Relaxed point defects in Zr10Hf5YO29F (P1)

Each is one defect in a periodic cell, named by the atoms that it adds and removes. Nearby atoms may have rearranged, and its site needn't be the most stable one. Unless it was free, the lattice is the bulk crystal's, which may come from another functional.

One Zr vacancy (F2Hf10O58Y2Zr19), relaxed in r2SCAN:
91
Lattice="-1.1365 5.1138 8.8589 6.9987 8.5417 0.0117 -9.0458 13.6463 8.8074" pbc="T T T"
O 3.21 6.35 1.149
Zr 2.39 4.255 1.318
O 5.566 10.492 1.541
O 0.739 5.391 1.939
O 3.844 8.846 2.577
Zr 0.014 6.925 2.963
O -0.554 3.395 3.435
Zr 5.679 9.884 3.508
O 1.939 7.411 3.719
Zr 2.246 9.606 3.748
O -1.719 7.809 3.963
O 3.935 10.879 4.173
O 1.467 11.297 4.698
O 0.155 5.824 4.772
O -3.621 6.145 5.034
Hf 3.152 12.526 5.055
Hf -0.231 12.274 5.29
O -4.679 8.827 5.517
O -1.048 10.29 5.454
O 2.694 8.851 5.63
Zr 1.86 6.875 5.839
Zr 1.405 15.418 5.755
Y -1.647 6.716 5.874
O 5.171 12.993 6.095
O 1.522 13.292 6.265
O -0.242 16.483 6.301
O 0.199 7.863 6.443
O -4.141 11.411 6.917
O 3.305 11.41 7.041
O -2.296 8.262 7.168
Zr -1.07 18.063 7.229
Zr -4.001 9.259 7.42
Zr -0.582 9.539 7.393
O -0.337 11.826 7.419
O 2.158 15.813 7.642
Hf -2.471 12.425 7.871
O -1.565 14.303 7.921
Hf -5.762 12.035 8.01
Hf 4.989 12.281 8.006
O 0.922 18.506 7.999
O 1.384 9.981 8.089
Hf 1.623 12.219 8.181
O -2.319 10.429 8.43
O -2.749 18.896 8.465
O -4.239 13.397 8.565
O 3.429 13.466 8.568
O -0.898 16.962 9.227
O -0.477 8.588 9.257
O -4.146 8.855 9.525
Hf 2.649 15.127 9.519
Hf -4.715 15.192 9.569
O -4.52 17.345 9.561
Zr -0.737 14.902 9.673
F -2.034 21.398 9.743
F -1.691 12.825 9.878
O -5.509 11.519 9.959
Zr 0.83 18 10.163
O -2.846 15.526 10.32
Zr -2.123 9.159 10.358
Zr -2.565 17.768 10.411
O -6.351 15.802 10.592
O 0.974 15.849 10.585
O -0.889 19.03 10.716
O -2.903 10.887 11.302
O -3.352 19.439 11.266
O -4.708 13.938 11.358
O -0.857 14.3 11.716
Zr -4.614 11.847 11.834
Zr -5.093 20.376 11.845
Zr -1.631 20.672 11.796
O 1.599 18.344 12.007
O -5.888 18.353 11.985
O -1.391 22.792 11.978
O -2.12 17.005 12.271
Zr -2.958 15.016 12.449
Zr -6.445 14.721 12.471
O 0.347 21.028 12.473
O -3.376 21.421 12.786
O -4.647 16.011 12.931
O -7.161 16.38 13.565
O -1.45 19.444 13.598
Hf -5.474 17.637 13.842
O -5.209 19.754 13.931
Hf -8.864 17.398 14.088
O -2.707 24.029 14.323
Y -3.226 20.264 14.804
O -7.121 18.403 15.124
O -3.914 22.004 15.879
O -8.931 16.995 16.313
Zr -5.635 22.937 16.315
O -6.422 20.895 16.539
